Relaxed crystal structures

La2NbO4 (I4/m), relaxed in r2SCAN:
{"group": "I4/m", "cell": {"a": 8.322, "c": 6.831}, "sites": [["La", "8h", 0.1583, 0.2956, 0], ["Nb", "4e", 0, 0, 0.3089], ["O", "16i", 0.0736, 0.7743, 0.2159]]}

La2NbO4 (I-4m2), relaxed in r2SCAN:
{"group": "I-4m2", "cell": {"a": 4.14, "c": 54.256}, "sites": [["O", "2a", 0, 0, 0], ["Nb", "4f", 0, 0.5, 0], ["Nb", "4e", 0, 0, 0.5368], ["O", "4f", 0, 0.5, 0.0392], ["O", "4f", 0, 0.5, 0.96], ["La", "4e", 0, 0, 0.075], ["O", "4f", 0, 0.5, 0.0948], ["O", "4f", 0, 0.5, 0.8995], ["La", "4e", 0, 0, 0.6203], ["O", "4f", 0, 0.5, 0.1488], ["La", "4e", 0, 0, 0.1764], ["O", "4f", 0, 0.5, 0.2052], ["O", "4f", 0, 0.5, 0.8061], ["La", "4e", 0, 0, 0.7227], ["O", "2d", 0, 0.5, 0.75]]}

La2NbO4 (I-4m2), relaxed in r2SCAN:
{"group": "I-4m2", "cell": {"a": 4.147, "c": 136.691}, "sites": [["O", "2a", 0, 0, 0], ["Nb", "4f", 0, 0.5, 0], ["Nb", "4e", 0, 0, 0.5152], ["O", "4f", 0, 0.5, 0.0156], ["O", "4f", 0, 0.5, 0.9844], ["O", "4e", 0, 0, 0.0306], ["Nb", "4f", 0, 0.5, 0.0312], ["Nb", "4f", 0, 0.5, 0.9688], ["Nb", "4e", 0, 0, 0.5455], ["O", "4f", 0, 0.5, 0.0467], ["O", "4f", 0, 0.5, 0.953], ["La", "4e", 0, 0, 0.0608], ["O", "4f", 0, 0.5, 0.0687], ["O", "4f", 0, 0.5, 0.9291], ["La", "4e", 0, 0, 0.5787], ["O", "4f", 0, 0.5, 0.0901], ["La", "4e", 0, 0, 0.101], ["O", "4f", 0, 0.5, 0.8921], ["O", "4f", 0, 0.5, 0.1124], ["La", "4e", 0, 0, 0.6193], ["O", "4f", 0, 0.5, 0.8699], ["La", "4e", 0, 0, 0.1409], ["O", "4f", 0, 0.5, 0.1478], ["O", "4f", 0, 0.5, 0.8476], ["La", "4e", 0, 0, 0.6593], ["O", "4f", 0, 0.5, 0.1701], ["La", "4e", 0, 0, 0.1809], ["O", "4f", 0, 0.5, 0.8122], ["O", "4f", 0, 0.5, 0.1924], ["La", "4e", 0, 0, 0.6992], ["O", "4f", 0, 0.5, 0.79], ["La", "4e", 0, 0, 0.2208], ["O", "4f", 0, 0.5, 0.2277], ["O", "4f", 0, 0.5, 0.7677], ["La", "4e", 0, 0, 0.7392], ["O", "2c", 0, 0.5, 0.25]]}

La2NbO4 (Cm), relaxed in r2SCAN:
{"group": "Cm", "cell": {"a": 97.428, "b": 4.097, "c": 6.012, "beta": 89.06}, "sites": [["Nb", "2a", 0, 0, 0], ["Nb", "2a", 0.5155, 0, 0.2424], ["Nb", "2a", 0.5154, 0, 0.747], ["Nb", "2a", 0.4844, 0, 0.2535], ["Nb", "2a", 0.4843, 0, 0.756], ["Nb", "2a", 0.0311, 0, 0.4872], ["Nb", "2a", 0.9688, 0, 0.5117], ["Nb", "2a", 0.546, 0, 0.2494], ["Nb", "2a", 0.5448, 0, 0.7266], ["Nb", "2a", 0.4549, 0, 0.2739], ["Nb", "2a", 0.454, 0, 0.7477], ["O", "2a", 0.5, 0, 0.4998], ["O", "2a", 0.0152, 0, 0.2469], ["O", "2a", 0.0151, 0, 0.7423], ["O", "2a", 0.9848, 0, 0.2561], ["O", "2a", 0.9848, 0, 0.7531], ["O", "2a", 0.5308, 0, -0.0071], ["O", "2a", 0.4693, 0, 0.0079], ["O", "2a", 0.046, 0, 0.241], ["O", "2a", 0.0463, 0, 0.7283], ["O", "2a", 0.9535, 0, 0.2712], ["O", "2a", 0.9544, 0, 0.7606], ["O", "2a", 0.5616, 0, 0.4934], ["O", "2a", 0.439, 0, 0.5137], ["La", "2a", 0.072, 0, 0.7368], ["La", "2a", 0.5829, 0, 0.2424], ["O", "2a", 0.5836, 0, 0.843], ["O", "2a", 0.0927, 0, 0.4731], ["La", "2a", 0.6066, 0, 0.74], ["O", "2a", 0.6063, 0, 0.1433], ["La", "2a", 0.1169, 0, 0.2465], ["O", "2a", 0.117, 0, 0.8407], ["O", "2a", 0.6288, 0, 0.4929], ["La", "2a", 0.1411, 0, 0.7399], ["O", "2a", 0.1403, 0, 0.1423], ["La", "2a", 0.6512, 0, 0.2506], ["O", "2a", 0.6515, 0, 0.8485], ["O", "2a", 0.1628, 0, 0.497], ["La", "2a", 0.6754, 0, 0.7466], ["O", "2a", 0.6748, 0, 0.1494], ["La", "2a", 0.1856, 0, 0.2568], ["O", "2a", 0.1858, 0, 0.8538], ["O", "2a", 0.6973, 0, 0.5039], ["La", "2a", 0.2098, 0, 0.7524], ["O", "2a", 0.2091, 0, 0.1551], ["La", "2a", 0.72, 0, 0.2627], ["O", "2a", 0.7202, 0, 0.86], ["O", "2a", 0.2316, 0, 0.5096], ["La", "2a", 0.7442, 0, 0.7584], ["O", "2a", 0.7435, 0, 0.1611], ["La", "2a", 0.2543, 0, 0.2687], ["O", "2a", 0.2546, 0, 0.866], ["O", "2a", 0.766, 0, 0.5156], ["La", "2a", 0.2785, 0, 0.7644], ["O", "2a", 0.2778, 0, 0.1671], ["La", "2a", 0.7887, 0, 0.2747], ["O", "2a", 0.7889, 0, 0.872], ["O", "2a", 0.3004, 0, 0.5217], ["La", "2a", 0.8129, 0, 0.7705], ["O", "2a", 0.8122, 0, 0.1731], ["La", "2a", 0.3231, 0, 0.2808], ["O", "2a", 0.3233, 0, 0.8782], ["O", "2a", 0.8347, 0, 0.5276], ["La", "2a", 0.3473, 0, 0.7762], ["O", "2a", 0.3466, 0, 0.1793], ["La", "2a", 0.8574, 0, 0.2864], ["O", "2a", 0.8577, 0, 0.883], ["O", "2a", 0.3692, 0, 0.5363], ["La", "2a", 0.8817, 0, 0.784], ["O", "2a", 0.8807, 0, 0.1829], ["La", "2a", 0.3917, 0, 0.2968], ["O", "2a", 0.3923, 0, 0.8902], ["O", "2a", 0.9033, 0, 0.526], ["La", "2a", 0.416, 0, 0.797], ["O", "2a", 0.4153, 0, 0.2038], ["La", "2a", 0.9258, 0, 0.29], ["O", "2a", 0.9242, 0, 0.9103]]}

La2NbO4 (R-3m), relaxed in r2SCAN:
{"group": "R-3m", "cell": {"a": 11.265, "c": 18.424}, "sites": [["La", "18h", 0.109, 0.891, 0.4225], ["La", "18h", 0.1229, 0.8771, 0.7422], ["Nb", "18h", 0.0842, 0.9158, 0.0623], ["O", "18f", 0.2623, 0, 0], ["O", "18h", 0.0942, 0.9058, 0.8708], ["O", "18h", 0.1065, 0.8935, 0.2819], ["O", "18h", 0.1343, 0.8657, 0.5525]]}

La2NbO4 (P4/n), relaxed in r2SCAN:
{"group": "P4/n", "origin": 1, "cell": {"a": 8.312, "c": 6.749}, "sites": [["La", "8g", 0.1733, 0.18, 0.2497], ["Nb", "2c", 0, 0.5, 0.5056], ["Nb", "2c", 0, 0.5, 0.8792], ["O", "8g", 0.0729, 0.7316, 0.425], ["O", "8g", 0.2373, 0.5708, 0.9342]]}

La2NbO4 (I-42m), relaxed in r2SCAN:
{"group": "I-42m", "cell": {"a": 9.561, "c": 10.128}, "sites": [["Nb", "8i", 0.1034, 0.1034, 0.1042], ["La", "16j", 0.3824, 0.1405, 0.8685], ["O", "8i", 0.8757, 0.8757, 0.8826], ["O", "8i", 0.1298, 0.1298, 0.3036], ["O", "16j", 0.3507, 0.1134, 0.1076]]}

La2NbO4 (P4/mmm), relaxed in r2SCAN:
{"group": "P4/mmm", "cell": {"a": 4.148, "c": 12.783}, "sites": [["La", "1a", 0, 0, 0], ["Nb", "2h", 0.5, 0.5, 0.101], ["O", "4i", 0, 0.5, 0.1254], ["La", "2g", 0, 0, 0.3049], ["O", "4i", 0, 0.5, 0.3843], ["La", "1d", 0.5, 0.5, 0.5]]}

La2NbO4 (P2/m), relaxed in r2SCAN:
{"group": "P2/m", "cell": {"a": 49.961, "b": 4.07, "c": 6.072, "beta": 93.38}, "sites": [["Nb", "1a", 0, 0, 0], ["Nb", "2n", 0.0307, 0.5, 0.2674], ["Nb", "2n", 0.0306, 0.5, 0.7619], ["Nb", "2m", 0.0607, 0, 0.5293], ["Nb", "2n", 0.0883, 0.5, 0.2961], ["Nb", "2n", 0.0881, 0.5, 0.789], ["O", "1f", 0, 0.5, 0.5], ["O", "2m", 0.0298, 0, 0.2645], ["O", "2m", 0.0298, 0, 0.7638], ["O", "2n", 0.0597, 0.5, 0.0289], ["O", "2m", 0.092, 0, 0.3126], ["O", "2m", 0.0917, 0, 0.7779], ["O", "2n", 0.1177, 0.5, 0.556], ["La", "2m", 0.1407, 0, 0.5725], ["O", "2n", 0.1712, 0.5, 0.7745], ["La", "2m", 0.1886, 0, 0.0299], ["O", "2m", 0.1827, 0, 0.4143], ["La", "2n", 0.2074, 0.5, 0.5479], ["O", "2n", 0.2099, 0.5, 0.1572], ["O", "2m", 0.2297, 0, 0.8137], ["La", "2n", 0.2552, 0.5, 0.0783], ["O", "2n", 0.2551, 0.5, 0.4808], ["La", "2m", 0.2753, 0, 0.5981], ["O", "2m", 0.2759, 0, 0.1959], ["O", "2n", 0.2992, 0.5, 0.8633], ["La", "2m", 0.3223, 0, 0.123], ["O", "2m", 0.3212, 0, 0.5233], ["La", "2n", 0.3423, 0.5, 0.6446], ["O", "2n", 0.3432, 0.5, 0.2451], ["O", "2m", 0.3657, 0, 0.9067], ["La", "2n", 0.3894, 0.5, 0.1702], ["O", "2n", 0.3886, 0.5, 0.5707], ["La", "2m", 0.4094, 0, 0.6912], ["O", "2m", 0.4102, 0, 0.2906], ["O", "2n", 0.4329, 0.5, 0.9539], ["La", "2m", 0.4564, 0, 0.2163], ["O", "2m", 0.4556, 0, 0.6167], ["La", "2n", 0.4765, 0.5, 0.7374], ["O", "2n", 0.4773, 0.5, 0.337], ["O", "1d", 0.5, 0, 0]]}

La2NbO4 (I4/m), relaxed in r2SCAN+rVV10:
{"group": "I4/m", "cell": {"a": 8.277, "c": 6.824}, "sites": [["La", "8h", 0.1578, 0.2973, 0], ["Nb", "4e", 0, 0, 0.3082], ["O", "16i", 0.0736, 0.7735, 0.2151]]}

La2NbO4 (Ama2), relaxed in r2SCAN+rVV10:
{"group": "Ama2", "cell": {"a": 11.197, "b": 11.597, "c": 6.703}, "sites": [["La", "4a", 0, 0, 0], ["La", "4b", 0.25, 0.1006, 0.3494], ["La", "8c", 0.0537, 0.3353, 0.0607], ["Nb", "4b", 0.25, 0.1373, 0.8245], ["Nb", "4b", 0.25, 0.3259, 0.6326], ["O", "8c", 0.1165, 0.2912, 0.4189], ["O", "8c", 0.1203, 0.0462, 0.6727], ["O", "8c", 0.1249, 0.4324, 0.7714], ["O", "8c", 0.1325, 0.1515, 0.0598]]}

La2NbO4 (Ama2), relaxed in r2SCAN:
{"group": "Ama2", "cell": {"a": 11.235, "b": 11.638, "c": 6.724}, "sites": [["La", "4a", 0, 0, 0], ["La", "4b", 0.25, 0.1003, 0.348], ["La", "8c", 0.0537, 0.3349, 0.0599], ["Nb", "4b", 0.25, 0.1373, 0.8232], ["Nb", "4b", 0.25, 0.3253, 0.632], ["O", "8c", 0.1167, 0.2906, 0.4187], ["O", "8c", 0.1201, 0.0468, 0.6722], ["O", "8c", 0.1252, 0.4319, 0.7706], ["O", "8c", 0.1326, 0.1514, 0.0586]]}
